Relaxed structures: I4/mmm TiAl3(101) on P-31m CaSb2O6(10-11)

4 cells of TiAl3(101) on 2 of CaSb2O6(10-11), with [1-3-1] along [11-2-3]; the film is strained by +2.9% and −3.5% in the plane and +1.1% along its normal. The learned potential PET-MAD placed the film on the substrate, for up to three pairs of terminations. DFT then relaxed up to 6 Å on each side of the interface, with the rest of the substrate held and the rest of the film rigid, and the same atoms of each slab alone.

The interface (48 Al, 12 Ca, 72 O, 24 Sb and 16 Ti atoms), relaxed in r2SCAN+rVV10:
172
Lattice="-2.6265 6.7519 0 -7.8793 -6.7519 0 0 0 48" pbc="T T F"
O -6.807 1.977 7.186
O -1.555 1.977 7.186
O -5.898 -0.789 7.325
O -3.272 5.963 7.325
Sb -7.949 -5.869 7.913
O -6.933 -4.105 7.942
Sb -5.322 0.883 7.913
O -4.306 2.647 7.942
Ca -7.725 -1.828 8.317
Ca -2.472 -1.828 8.317
O -8.783 0.292 8.552
O -3.53 0.292 8.552
Sb -7.874 2.077 8.828
Sb -2.621 2.077 8.828
O -4.552 -2.842 9.253
O -1.926 3.91 9.253
O -6.256 1.152 9.617
O -1.004 1.152 9.617
O -6.913 -1.734 10.5
O -4.286 5.018 10.5
O -5.984 -4.457 10.683
O -3.357 2.295 10.683
Sb -5.248 -2.652 11.111
Sb -2.622 4.1 11.111
O -9.544 -0.921 11.398
O -4.291 -0.921 11.398
Ca -7.872 -5.5 11.717
Ca -5.246 1.252 11.717
O -8.847 -3.347 11.978
O -6.22 3.405 11.978
Sb -7.879 -1.621 12.244
Sb -2.626 -1.621 12.244
O -7.185 0.207 12.629
O -1.933 0.207 12.629
O -6.219 -2.534 12.863
O -3.593 4.218 12.863
O -6.913 -5.418 13.866
O -4.287 1.334 13.866
O -8.573 -1.406 14.1
O -3.32 -1.406 14.1
Sb -7.879 0.422 14.485
Sb -2.627 0.422 14.485
O -6.913 2.144 14.754
O -1.66 2.144 14.754
Ca -5.253 -2.443 15.046
Ca -2.626 4.309 15.046
O -6.219 -0.278 15.337
O -0.966 -0.278 15.337
Sb -7.879 -5.308 15.606
Sb -5.253 1.444 15.606
O -7.185 -3.48 15.991
O -4.559 3.272 15.991
O -8.846 0.531 16.225
O -3.593 0.531 16.225
O -9.54 -2.353 17.228
O -4.287 -2.353 17.228
O -5.947 1.659 17.462
O -0.694 1.659 17.462
Sb -7.879 -3.265 17.847
Sb -5.253 3.487 17.847
O -6.913 -1.543 18.116
O -4.287 5.209 18.116
Ca -7.879 0.622 18.407
Ca -2.626 0.622 18.407
O -6.219 -3.965 18.698
O -3.593 2.787 18.698
Sb -5.253 -2.243 18.967
Sb -2.626 4.509 18.967
O -9.812 -0.415 19.353
O -4.559 -0.415 19.353
O -8.846 -3.156 19.586
O -6.219 3.596 19.586
O -6.913 0.712 20.589
O -1.66 0.712 20.589
O -5.947 -2.028 20.823
O -3.32 4.724 20.823
Sb -5.246 -0.202 21.201
Sb -2.636 6.552 21.195
O -6.91 -5.237 21.485
O -4.309 1.533 21.499
Ca -7.875 -3.076 21.811
Ca -5.236 3.708 21.848
O -8.849 -0.93 21.983
O -3.603 -0.856 22.147
Sb -7.88 0.766 22.302
Sb -2.624 0.895 22.352
O -2.031 2.732 22.722
O -7.036 2.511 22.774
O -6.238 -0.195 22.912
O -0.985 -0.087 22.931
O -6.669 -3.077 23.898
O -8.551 0.885 24.139
O -3.272 1.115 24.246
O -4.306 3.726 24.548
Sb -5.106 -4.108 24.625
O -9.483 -2.087 24.612
Sb -2.542 2.941 24.697
Ca -5.048 -0.22 24.882
O -4.251 -2.37 24.969
Ca -0.05 0.003 25.049
O -8.663 -4.498 25.243
O -6.231 1.744 25.519
Sb -7.741 -2.717 25.566
O -2.078 -0.698 26.058
O -6.22 -4.227 26.263
Sb -5.335 4.176 26.267
O -2.611 3.314 26.814
O -5.952 -0.313 27.082
Al -6.021 1.455 27.32
Al -9.617 -1.985 27.805
Al -1.955 -0.303 27.82
Al -5.824 -3.837 27.968
Ti -6.767 -1.197 28.501
Ti -2.951 2.337 28.463
Ti -7.38 -6.301 28.797
Ti -5.958 3.709 28.805
Al -8.089 -3.657 29.463
Al -4.088 -0.304 29.465
Al -7.418 1.298 29.672
Al -3.522 4.826 29.682
Al -5.449 -2.712 30.436
Al -1.566 0.733 30.436
Al -8.748 -1.106 30.478
Al -4.773 2.225 30.501
Al -6.851 -5.231 31.329
Al -6.105 -0.205 31.317
Al -2.203 3.24 31.348
Al -2.923 -1.865 31.352
Ti -7.493 -2.659 32.202
Ti -3.555 0.714 32.241
Ti -6.853 2.405 32.2
Ti -2.933 5.814 32.217
Al -4.921 -1.759 33.113
Al -8.188 -0.072 33.081
Al -0.976 1.638 33.108
Al -4.25 3.309 33.105
Al -6.255 -4.225 33.976
Al -2.316 -0.849 33.976
Al -5.599 0.839 33.976
Al -1.659 4.215 33.976
Al -6.935 -1.615 34.857
Al -10.218 0.073 34.857
Al -2.996 1.761 34.857
Al -6.279 3.449 34.857
Ti -8.278 -4.083 35.737
Ti -4.339 -0.707 35.737
Ti -7.622 0.981 35.737
Ti -3.682 4.357 35.737
Al -5.68 -3.185 36.609
Al -8.963 -1.497 36.609
Al -1.74 0.191 36.609
Al -5.023 1.879 36.609
Al -7.029 -5.651 37.477
Al -3.09 -2.275 37.477
Al -6.373 -0.587 37.477
Al -2.433 2.789 37.477
Al -7.715 -3.053 38.341
Al -3.776 0.323 38.341
Al -7.059 2.011 38.341
Al -3.119 5.387 38.341
Ti -5.117 -2.139 39.255
Ti -8.4 -0.451 39.255
Ti -1.177 1.237 39.255
Ti -4.46 2.925 39.255
Al -6.494 -4.704 40.122
Al -2.554 -1.328 40.122
Al -5.837 0.36 40.122
Al -1.898 3.736 40.122
Al -7.311 -2.31 40.861
Al -3.371 1.066 40.861
Al -6.654 2.754 40.861
Al -2.715 6.13 40.861

The strained slab of I4/mmm TiAl3(101) alone (48 Al and 16 Ti atoms), relaxed in r2SCAN+rVV10:
64
Lattice="-2.6265 6.7519 0 -7.8793 -6.7519 0 0 0 26.88" pbc="T T F"
Al -5.987 -3.729 6.898
Al -9.272 -2.041 6.897
Al -2.047 -0.353 6.897
Al -5.332 1.335 6.898
Ti -7.398 -6.282 7.71
Ti -3.458 -2.906 7.71
Ti -6.742 -1.218 7.709
Ti -2.802 2.158 7.709
Al -8.068 -3.691 8.566
Al -4.129 -0.315 8.566
Al -7.412 1.373 8.567
Al -3.472 4.749 8.567
Al -5.477 -2.773 9.492
Al -8.76 -1.085 9.492
Al -1.537 0.603 9.492
Al -4.82 2.291 9.492
Al -6.816 -5.24 10.371
Al -2.877 -1.864 10.372
Al -6.159 -0.176 10.371
Al -2.22 3.2 10.371
Ti -7.505 -2.646 11.273
Ti -3.565 0.73 11.273
Ti -6.848 2.418 11.273
Ti -2.909 5.794 11.273
Al -4.9 -1.736 12.152
Al -8.183 -0.048 12.152
Al -0.96 1.64 12.152
Al -4.243 3.328 12.152
Al -6.249 -4.214 13.033
Al -2.309 -0.838 13.033
Al -5.592 0.85 13.033
Al -1.653 4.226 13.033
Al -6.929 -1.603 13.915
Al -10.212 0.085 13.915
Al -2.989 1.773 13.915
Al -6.272 3.461 13.915
Ti -8.272 -4.072 14.795
Ti -4.332 -0.696 14.795
Ti -7.615 0.992 14.795
Ti -3.676 4.368 14.795
Al -5.674 -3.173 15.666
Al -8.957 -1.486 15.666
Al -1.734 0.202 15.666
Al -5.017 1.89 15.666
Al -7.023 -5.639 16.535
Al -3.083 -2.263 16.535
Al -6.366 -0.575 16.535
Al -2.426 2.801 16.535
Al -7.709 -3.041 17.398
Al -3.769 0.335 17.398
Al -7.052 2.023 17.398
Al -3.113 5.399 17.398
Ti -5.111 -2.127 18.313
Ti -8.394 -0.439 18.313
Ti -1.171 1.248 18.313
Ti -4.454 2.936 18.313
Al -6.488 -4.692 19.179
Al -2.548 -1.317 19.179
Al -5.831 0.371 19.179
Al -1.891 3.747 19.179
Al -7.304 -2.298 19.918
Al -3.365 1.078 19.918
Al -6.648 2.766 19.918
Al -2.708 6.142 19.918

The interface (48 Al, 12 Ca, 72 O, 24 Sb and 16 Ti atoms), relaxed in r2SCAN+rVV10:
172
Lattice="-2.6265 6.7519 0 -7.8793 -6.7519 0 0 0 48" pbc="T T F"
O -6.807 1.977 7.068
O -1.555 1.977 7.068
O -5.898 -0.789 7.207
O -3.272 5.963 7.207
Sb -7.949 -5.869 7.795
O -6.933 -4.105 7.824
Sb -5.322 0.883 7.795
O -4.306 2.647 7.824
Ca -7.725 -1.828 8.199
Ca -2.472 -1.828 8.199
O -8.783 0.292 8.434
O -3.53 0.292 8.434
Sb -7.874 2.077 8.709
Sb -2.621 2.077 8.709
O -4.552 -2.842 9.135
O -1.926 3.91 9.135
O -6.256 1.152 9.499
O -1.004 1.152 9.499
O -6.913 -1.734 10.382
O -4.286 5.018 10.382
O -5.984 -4.457 10.565
O -3.357 2.295 10.565
Sb -5.248 -2.652 10.992
Sb -2.622 4.1 10.992
O -9.544 -0.921 11.28
O -4.291 -0.921 11.28
Ca -7.872 -5.5 11.599
Ca -5.246 1.252 11.599
O -8.847 -3.347 11.86
O -6.22 3.405 11.86
Sb -7.879 -1.621 12.126
Sb -2.626 -1.621 12.126
O -7.185 0.207 12.511
O -1.933 0.207 12.511
O -6.219 -2.534 12.745
O -3.593 4.218 12.745
O -6.913 -5.418 13.748
O -4.287 1.334 13.748
O -8.573 -1.406 13.982
O -3.32 -1.406 13.982
Sb -7.879 0.422 14.367
Sb -2.627 0.422 14.367
O -6.913 2.144 14.636
O -1.66 2.144 14.636
Ca -5.253 -2.443 14.927
Ca -2.626 4.309 14.927
O -6.219 -0.278 15.218
O -0.966 -0.278 15.218
Sb -7.879 -5.308 15.487
Sb -5.253 1.444 15.487
O -7.185 -3.48 15.873
O -4.559 3.272 15.873
O -8.846 0.531 16.107
O -3.593 0.531 16.107
O -9.54 -2.353 17.11
O -4.287 -2.353 17.11
O -5.947 1.659 17.343
O -0.694 1.659 17.343
Sb -7.879 -3.265 17.729
Sb -5.253 3.487 17.729
O -6.913 -1.543 17.998
O -4.287 5.209 17.998
Ca -7.879 0.622 18.289
Ca -2.626 0.622 18.289
O -6.219 -3.965 18.58
O -3.593 2.787 18.58
Sb -5.253 -2.243 18.849
Sb -2.626 4.509 18.849
O -9.812 -0.415 19.235
O -4.559 -0.415 19.235
O -8.846 -3.156 19.468
O -6.219 3.596 19.468
O -6.913 0.712 20.471
O -1.66 0.712 20.471
O -5.947 -2.028 20.705
O -3.32 4.724 20.705
Sb -5.257 -0.197 21.09
Sb -2.625 6.551 21.075
O -6.894 -5.239 21.359
O -4.314 1.539 21.362
Ca -7.828 -3.074 21.645
Ca -5.257 3.713 21.746
O -8.819 -0.924 21.823
O -3.617 -0.841 22.053
Sb -7.882 0.763 22.215
Sb -2.627 0.906 22.194
O -1.972 2.745 22.447
O -7.024 2.476 22.747
O -6.224 -0.178 22.832
O -0.989 -0.055 22.804
O -6.681 -3.048 23.735
O -8.678 0.927 24.031
O -4.336 3.801 24.005
O -3.205 1.21 24.094
O -9.479 -1.893 24.276
Sb -2.532 3.131 24.327
Sb -5.188 -4.11 24.564
Ca -4.892 -0.217 24.827
O -4.27 -2.426 24.909
Ca -0.225 0.138 24.923
O -8.723 -4.279 25.09
Sb -7.784 -2.46 25.317
O -6.509 1.449 25.613
O -2.24 -0.782 26.022
Sb -5.124 3.983 25.967
O -6.312 -3.917 26.168
O -2.964 3.684 26.219
Al -6.678 0.949 27.339
O -5.865 -0.662 27.505
Al -2.114 4.188 27.737
Al -2.28 -0.255 27.758
Al -6.409 -4.176 27.899
Al -7.244 -1.402 28.611
Al -7.693 -6.544 28.708
Al -3.779 -3.205 28.824
Al -3.276 1.978 28.761
Ti -4.587 -0.518 29.297
Ti -8.501 -3.919 29.574
Ti -7.861 1.158 29.677
Ti -3.949 4.582 29.663
Al -5.912 -2.964 30.425
Al -9.164 -1.322 30.506
Al -1.919 0.413 30.484
Al -5.222 2.039 30.519
Al -6.521 -0.398 31.302
Al -7.246 -5.45 31.373
Al -3.34 -2.04 31.354
Al -2.622 2.989 31.367
Al -7.903 -2.857 32.244
Al -7.266 2.232 32.235
Al -3.328 5.59 32.248
Al -3.954 0.533 32.27
Ti -5.324 -1.936 33.135
Ti -8.573 -0.257 33.104
Ti -1.381 1.427 33.131
Ti -4.659 3.122 33.121
Al -6.653 -4.426 34.011
Al -2.713 -1.05 34.011
Al -5.996 0.638 34.011
Al -2.057 4.014 34.011
Al -7.339 -1.812 34.895
Al -3.4 1.564 34.895
Al -6.683 3.252 34.895
Al -2.743 6.628 34.895
Al -8.676 -4.265 35.776
Al -4.736 -0.889 35.776
Al -8.02 0.799 35.776
Al -4.08 4.175 35.776
Ti -6.084 -3.373 36.645
Ti -9.368 -1.685 36.645
Ti -2.145 0.003 36.645
Ti -5.428 1.691 36.645
Al -7.423 -5.846 37.532
Al -3.483 -2.47 37.532
Al -6.766 -0.782 37.532
Al -2.827 2.594 37.532
Al -8.104 -3.228 38.396
Al -4.164 0.148 38.396
Al -7.447 1.836 38.396
Al -3.507 5.212 38.396
Al -5.498 -2.298 39.323
Al -8.781 -0.61 39.323
Al -1.558 1.078 39.323
Al -4.841 2.766 39.323
Ti -6.848 -4.795 40.165
Ti -2.909 -1.419 40.165
Ti -6.191 0.269 40.165
Ti -2.252 3.645 40.165
Al -7.585 -2.271 40.974
Al -3.645 1.105 40.974
Al -6.928 2.793 40.974
Al -2.989 6.169 40.974

The strained slab of I4/mmm TiAl3(101) alone (48 Al and 16 Ti atoms), relaxed in r2SCAN+rVV10:
64
Lattice="-2.6265 6.7519 0 -7.8793 -6.7519 0 0 0 26.88" pbc="T T F"
Al -6.22 -3.668 6.942
Al -9.509 -1.986 6.942
Al -2.28 -0.292 6.942
Al -5.571 1.388 6.942
Al -7.697 -6.355 7.666
Al -3.757 -2.98 7.665
Al -7.046 -1.289 7.664
Al -3.107 2.086 7.664
Ti -8.422 -3.851 8.531
Ti -4.482 -0.475 8.531
Ti -7.767 1.215 8.534
Ti -3.827 4.591 8.534
Al -5.823 -2.939 9.468
Al -9.106 -1.252 9.468
Al -1.883 0.438 9.468
Al -5.166 2.124 9.468
Al -7.16 -5.39 10.312
Al -3.22 -2.014 10.312
Al -6.503 -0.326 10.312
Al -2.563 3.05 10.312
Al -7.859 -2.818 11.199
Al -3.92 0.558 11.199
Al -7.203 2.246 11.198
Al -3.263 5.622 11.198
Ti -5.26 -1.909 12.074
Ti -8.543 -0.221 12.074
Ti -1.321 1.467 12.074
Ti -4.604 3.155 12.074
Al -6.602 -4.394 12.957
Al -2.662 -1.018 12.957
Al -5.946 0.67 12.957
Al -2.006 4.046 12.957
Al -7.288 -1.78 13.84
Al -3.349 1.596 13.84
Al -6.632 3.284 13.84
Al -2.692 6.66 13.84
Al -8.625 -4.233 14.722
Al -4.686 -0.857 14.722
Al -7.969 0.831 14.722
Al -4.029 4.207 14.722
Ti -6.034 -3.341 15.591
Ti -9.317 -1.653 15.591
Ti -2.094 0.035 15.591
Ti -5.377 1.723 15.591
Al -7.372 -5.814 16.478
Al -3.433 -2.438 16.478
Al -6.716 -0.75 16.478
Al -2.776 2.626 16.478
Al -8.053 -3.196 17.342
Al -4.113 0.18 17.342
Al -7.396 1.868 17.342
Al -3.456 5.244 17.342
Al -5.447 -2.266 18.269
Al -8.73 -0.578 18.269
Al -1.507 1.11 18.269
Al -4.79 2.798 18.269
Ti -6.797 -4.763 19.111
Ti -2.858 -1.387 19.111
Ti -6.141 0.301 19.111
Ti -2.201 3.677 19.111
Al -7.534 -2.238 19.92
Al -3.594 1.137 19.92
Al -6.877 2.825 19.92
Al -2.938 6.201 19.92
